Relaxed structures: Pm-3m KHgF3(110) on P-4m2 AlInP2(112) [zincblende (110)]

3 cells of KHgF3(110) on 2 of AlInP2(112), with [1-11] along [11-1]; the film is strained by +2.7% and +2.4% in the plane and −3.4% along its normal. The learned potential PET-MAD placed the film on the substrate, for up to three pairs of terminations. DFT then relaxed up to 6 Å on each side of the interface, with the rest of the substrate held and the rest of the film rigid, and the same atoms of each slab alone.

The interface (18 Al, 63 F, 21 Hg, 18 In, 21 K and 36 P atoms), relaxed in r2SCAN+rVV10:
177
Lattice="0 8.0216 0 -11.3126 0 0 0 0 51.2" pbc="T T F"
P -7.132 5.844 6.531
P -1.476 5.844 6.531
P -7.332 2.04 6.693
P -1.676 2.04 6.693
In -6.048 7.989 7.21
In -0.392 7.989 7.21
Al -6.079 3.911 7.256
Al -0.423 3.911 7.256
P -9.918 3.85 8.732
P -4.262 3.85 8.732
In -8.487 5.938 8.706
In -2.831 5.938 8.706
Al -8.498 1.945 8.754
Al -2.841 1.945 8.754
P -9.89 0.022 8.924
P -4.234 0.022 8.924
P -7.088 1.855 10.707
P -1.431 1.855 10.707
In -5.681 3.963 10.85
In -0.025 3.963 10.85
Al -5.671 7.956 10.841
Al -0.015 7.956 10.841
P -7.113 6.053 10.877
P -1.456 6.053 10.877
P -9.899 7.875 12.731
P -4.242 7.875 12.731
In -8.485 1.949 12.821
In -2.828 1.949 12.821
Al -8.485 5.96 12.821
Al -2.828 5.96 12.821
P -9.899 4.045 12.911
P -4.242 4.045 12.911
P -7.07 5.881 14.737
P -1.414 5.881 14.737
Al -5.656 3.966 14.827
Al 0 3.966 14.827
In -5.656 7.977 14.827
In 0 7.977 14.827
P -7.07 2.051 14.917
P -1.414 2.051 14.917
P -9.899 3.887 16.742
P -4.242 3.887 16.742
Al -8.485 1.972 16.832
Al -2.828 1.972 16.832
In -8.485 5.983 16.832
In -2.828 5.983 16.832
P -9.899 0.057 16.922
P -4.242 0.057 16.922
P -1.425 1.873 18.746
P -7.093 1.878 18.79
In -5.672 3.976 18.84
In -0.032 3.973 18.787
Al -5.65 8.005 18.821
P -7.052 6.097 18.91
Al -11.298 7.996 18.861
P -1.411 6.083 18.958
P -4.234 7.9 20.731
In -2.858 1.988 20.829
P -9.818 4.1 20.772
P -9.922 7.903 20.816
P -4.257 4.089 20.947
Al -8.426 6.025 20.853
Al -2.854 5.98 20.865
In -8.47 1.965 20.95
Al -11.188 4.155 22.637
P -1.135 2.103 22.723
In -5.799 7.777 22.696
Al -5.733 4.207 22.819
P -6.816 2.088 22.925
P -1.535 5.838 22.866
P -7.377 5.872 22.919
In -11.265 7.856 22.986
F -10.165 4.165 23.982
F -2.048 2.348 24.072
F -4.851 4.307 24.277
F -4.479 7.537 24.255
Hg -7.853 2.161 25.034
Hg -2.484 5.603 25.085
Hg -10.192 7.43 25.324
K -3.598 1.277 25.905
K -6.368 6.086 25.922
K -11.249 3.38 26.064
F -9.341 1.752 26.445
F -0.383 5.867 26.443
F -2.576 3.739 26.571
F -6.096 0.763 26.674
F -7.509 3.872 26.709
F -1.058 1.025 26.806
F -3.647 6.489 26.757
F -8.829 6.835 26.97
Hg -8.945 4.968 28.221
Hg -5.212 7.622 28.331
Hg -1.557 2.411 28.359
K -1.559 6.737 28.531
F -10.7 3.586 28.634
K -5.456 3.551 28.635
F -3.521 1.128 28.666
F -6.754 5.967 28.663
K -8.991 0.926 28.761
F -6.139 1.002 29.87
F -0.483 1.002 29.87
F -8.025 3.676 29.87
F -2.368 3.676 29.87
F -9.91 6.35 29.87
F -4.254 6.35 29.87
F -8.967 1.002 31.411
K -3.311 1.002 31.411
Hg -7.082 2.339 31.411
K -10.853 3.676 31.411
F -5.197 3.676 31.411
Hg -3.311 5.013 31.411
K -7.082 6.35 31.411
F -1.426 6.35 31.411
Hg -10.853 7.687 31.411
F -6.139 1.002 32.952
F -0.483 1.002 32.952
F -8.025 3.676 32.952
F -2.368 3.676 32.952
F -9.91 6.35 32.952
F -4.254 6.35 32.952
K -8.967 1.002 34.493
F -3.311 1.002 34.493
Hg -1.426 2.339 34.493
F -10.853 3.676 34.493
K -5.197 3.676 34.493
Hg -8.967 5.013 34.493
F -7.082 6.35 34.493
K -1.426 6.35 34.493
Hg -5.197 7.687 34.493
F -6.139 1.002 36.034
F -0.483 1.002 36.034
F -8.025 3.676 36.034
F -2.368 3.676 36.034
F -9.91 6.35 36.034
F -4.254 6.35 36.034
F -8.967 1.002 37.576
K -3.311 1.002 37.576
Hg -7.082 2.339 37.576
K -10.853 3.676 37.576
F -5.197 3.676 37.576
Hg -3.311 5.013 37.576
K -7.082 6.35 37.576
F -1.426 6.35 37.576
Hg -10.853 7.687 37.576
F -6.139 1.002 39.117
F -0.483 1.002 39.117
F -8.025 3.676 39.117
F -2.368 3.676 39.117
F -9.91 6.35 39.117
F -4.254 6.35 39.117
K -9.207 1.356 40.353
K -5.436 4.03 40.353
K -1.665 6.704 40.353
F -3.278 0.956 40.462
F -10.82 3.63 40.462
F -7.049 6.303 40.462
Hg -1.472 2.407 40.714
Hg -9.014 5.081 40.714
Hg -5.243 7.755 40.714
F -0.38 0.838 41.832
F -7.922 3.512 41.832
F -4.151 6.186 41.832
F -5.728 0.428 42.938
F -8.838 0.824 42.885
F -1.957 3.102 42.938
F -5.068 3.498 42.885
F -9.499 5.776 42.938
F -1.297 6.172 42.885
K -2.82 0.32 43.43
K -10.361 2.994 43.43
K -6.59 5.668 43.43
Hg -6.889 2.074 43.55
Hg -3.119 4.748 43.55
Hg -10.66 7.422 43.55
F -0.352 0.838 44.64
F -7.894 3.512 44.64
F -4.123 6.185 44.64

The strained slab of Pm-3m KHgF3(110) alone (63 F, 21 Hg and 21 K atoms), relaxed in r2SCAN+rVV10:
105
Lattice="0 8.0216 0 -11.3126 0 0 0 0 33.6" pbc="T T F"
F -3.969 6.045 6.671
F -7.986 3.709 6.837
F -1.689 2.759 7.203
F -0.561 6.158 7.225
Hg -2.87 4.464 7.316
Hg -6.913 2.254 7.784
K -3.315 0.591 7.907
K -10.585 3.783 7.871
K -6.447 5.762 7.931
Hg -10.687 7.673 7.86
F -4.669 3.01 8.04
F -6.099 0.426 8.318
F -9.48 1.239 8.285
F -9.22 5.97 8.624
F -1.04 0.462 9.319
F -4.192 6.379 9.358
F -1.872 4.286 9.465
F -7.112 3.762 9.561
Hg -1.342 2.388 10.509
F -10.493 3.379 10.564
Hg -8.792 5.048 10.6
Hg -5.242 7.788 10.619
F -3.445 1.263 10.745
K -4.688 3.771 10.708
K -1.785 6.481 10.916
F -7.295 6.813 10.88
K -8.918 1.147 11.02
F -6.115 1.042 12.163
F -0.458 1.042 12.163
F -8 3.716 12.163
F -2.344 3.716 12.163
F -9.886 6.39 12.163
F -4.229 6.39 12.163
F -8.943 1.042 13.704
K -3.287 1.042 13.704
Hg -7.057 2.38 13.704
K -10.828 3.716 13.704
F -5.172 3.716 13.704
Hg -3.287 5.053 13.704
K -7.057 6.39 13.704
F -1.401 6.39 13.704
Hg -10.828 7.727 13.704
F -6.115 1.042 15.246
F -0.458 1.042 15.246
F -8 3.716 15.246
F -2.344 3.716 15.246
F -9.886 6.39 15.246
F -4.229 6.39 15.246
K -8.943 1.042 16.787
F -3.287 1.042 16.787
Hg -1.401 2.38 16.787
F -10.828 3.716 16.787
K -5.172 3.716 16.787
Hg -8.943 5.053 16.787
F -7.057 6.39 16.787
K -1.401 6.39 16.787
Hg -5.172 7.727 16.787
F -6.115 1.042 18.328
F -0.458 1.042 18.328
F -8 3.716 18.328
F -2.344 3.716 18.328
F -9.886 6.39 18.328
F -4.229 6.39 18.328
F -8.943 1.042 19.869
K -3.287 1.042 19.869
Hg -7.057 2.38 19.869
K -10.828 3.716 19.869
F -5.172 3.716 19.869
Hg -3.287 5.053 19.869
K -7.057 6.39 19.869
F -1.401 6.39 19.869
Hg -10.828 7.727 19.869
F -6.115 1.042 21.41
F -0.458 1.042 21.41
F -8 3.716 21.41
F -2.344 3.716 21.41
F -9.886 6.39 21.41
F -4.229 6.39 21.41
K -9.182 1.396 22.647
K -5.411 4.07 22.647
K -1.64 6.744 22.647
F -3.253 0.996 22.755
F -10.795 3.67 22.755
F -7.024 6.344 22.755
Hg -1.447 2.447 23.008
Hg -8.989 5.121 23.008
Hg -5.218 7.795 23.008
F -0.356 0.878 24.125
F -7.898 3.552 24.125
F -4.127 6.226 24.125
F -5.703 0.469 25.231
F -8.814 0.864 25.178
F -1.933 3.143 25.231
F -5.043 3.538 25.178
F -9.474 5.817 25.231
F -1.272 6.212 25.178
K -2.795 0.36 25.724
K -10.337 3.034 25.724
K -6.566 5.708 25.724
Hg -6.865 2.115 25.844
Hg -3.094 4.788 25.844
Hg -10.636 7.462 25.844
F -0.327 0.878 26.933
F -7.869 3.552 26.933
F -4.098 6.226 26.933
